Relaxed crystal structures

CoCl (Fm-3m), relaxed in r2SCAN+rVV10:
{"group": "Fm-3m", "cell": {"a": 4.97}, "sites": [["Co", "4a", 0, 0, 0], ["Cl", "4b", 0.5, 0.5, 0.5]]}

CoBr2Cl2 (P-3m1), relaxed in r2SCAN+rVV10:
{"group": "P-3m1", "cell": {"a": 3.652, "c": 10.749}, "sites": [["Co", "1a", 0, 0, 0], ["Cl", "2d", "1/3", "2/3", 0.1186], ["Br", "2c", 0, 0, 0.3939]]}

AgCoCl3 (P3m1), relaxed in r2SCAN+rVV10:
{"group": "P3m1", "cell": {"a": 3.682, "c": 8.848}, "sites": [["Co", "1a", 0, 0, 0], ["Cl", "1b", "1/3", "2/3", 0.8731], ["Cl", "1c", "2/3", "1/3", 0.1592], ["Ag", "1b", "1/3", "2/3", 0.4011], ["Cl", "1a", 0, 0, 0.5559]]}

LiCoCl2 (R-3m), relaxed in r2SCAN+rVV10:
{"group": "R-3m", "cell": {"a": 3.604, "c": 16.938}, "sites": [["Co", "3a", 0, 0, 0], ["Li", "3b", 0, 0, 0.5], ["Cl", "6c", 0, 0, 0.2526]]}

Co2OCl2 (P-3m1), relaxed in r2SCAN+rVV10:
{"group": "P-3m1", "cell": {"a": 3.29, "c": 8.144}, "sites": [["O", "1a", 0, 0, 0], ["Co", "2d", "1/3", "2/3", 0.1366], ["Cl", "2d", "1/3", "2/3", 0.6894]]}

CoCl (P63/mmc), relaxed in r2SCAN+rVV10:
{"group": "P6_3/mmc", "cell": {"a": 3.699, "c": 5.251}, "sites": [["Co", "2a", 0, 0, 0], ["Cl", "2c", "1/3", "2/3", 0.25]]}

AgCoCl2 (P-3m1), relaxed in r2SCAN+rVV10:
{"group": "P-3m1", "cell": {"a": 3.791, "c": 5.844}, "sites": [["Co", "1a", 0, 0, 0], ["Ag", "1b", 0, 0, 0.5], ["Cl", "2d", "1/3", "2/3", 0.2101]]}
